Relaxed structures: Pna21 BiInO3(010) on Pnma LaYO3(100)

1 cell of BiInO3(010) on 1 of LaYO3(100), with [100] along [001]; the film is strained by +2.0% and −1.7% in the plane and +0.4% along its normal. The learned potential PET-MAD placed the film on the substrate, for up to three pairs of terminations. DFT then relaxed up to 6 Å on each side of the interface, with the rest of the substrate held and the rest of the film rigid, and the same atoms of each slab alone.

The strained slab of Pna21 BiInO3(010) alone (14 Bi, 14 In and 42 O atoms), relaxed in r2SCAN+rVV10:
70
Lattice="5.8676 0 0 0 8.4871 0 0 0 32" pbc="T T F"
O 4.295 3.558 6.652
O 4.631 0.283 6.821
O 3.111 6.362 7.213
Bi 5.762 2.325 7.383
Bi 5.262 6.784 7.39
In 2.766 4.306 7.743
In 2.804 0.019 7.816
O 0.758 4.376 8.348
O 2.448 2.022 8.369
O 1.048 7.807 8.664
O 4.217 7.617 9.273
O 5.428 2.014 9.553
O 3.718 4.287 9.646
In 5.772 4.201 10.305
In 5.819 0.008 10.353
Bi 3.163 2.287 10.42
Bi 2.492 6.47 10.442
O 0.251 6.206 11.03
O 1.922 8.482 11.272
O 1.59 3.51 11.482
O 4.595 3.528 12.055
O 4.862 8.469 12.265
O 3.154 6.232 12.565
Bi 0.295 2.31 13.201
In 2.89 4.196 13.172
Bi 5.478 6.553 13.162
In 2.884 8.44 13.19
O 2.614 1.988 13.8
O 0.911 4.227 14.094
O 1.175 7.773 14.303
O 4.112 7.773 14.874
O 3.845 4.226 15.086
O 5.546 1.984 15.382
Bi 3.229 2.31 15.983
In 5.823 4.195 16.009
Bi 2.545 6.551 16.021
In 5.819 8.439 15.991
O 0.225 6.231 16.616
O 1.93 8.471 16.913
O 1.661 3.529 17.128
O 4.595 3.528 17.694
O 4.862 8.469 17.904
O 3.154 6.232 18.204
Bi 0.295 2.31 18.84
In 2.89 4.196 18.811
Bi 5.478 6.553 18.801
In 2.884 8.44 18.829
O 2.614 1.988 19.439
O 0.911 4.227 19.733
O 1.175 7.773 19.942
O 4.186 7.754 20.511
O 3.85 4.248 20.727
O 5.521 1.959 20.967
Bi 3.275 2.228 21.576
In 5.817 4.258 21.645
Bi 2.604 6.528 21.575
In 5.866 8.446 21.697
O 2.063 0.049 22.344
O 0.348 6.262 22.441
O 1.545 3.372 22.728
O 4.72 3.564 23.337
O 3.333 6.271 23.63
O 5.02 0.141 23.662
In 2.966 4.267 24.189
In 3.011 0.062 24.26
Bi 0.509 2.54 24.615
Bi 0.006 6.577 24.624
O 2.669 2.119 24.767
O 1.147 4.529 25.187
O 1.47 7.821 25.348
